Relaxed crystal structures

Zr4AlC3 (P63/mmc), relaxed in LDA:
{"group": "P6_3/mmc", "cell": {"a": 3.293, "c": 24.935}, "sites": [["Zr", "4e", 0, 0, 0.156], ["Zr", "4f", "1/3", "2/3", 0.0519], ["Al", "2c", "1/3", "2/3", 0.25], ["C", "2a", 0, 0, 0], ["C", "4f", "1/3", "2/3", 0.6098]]}
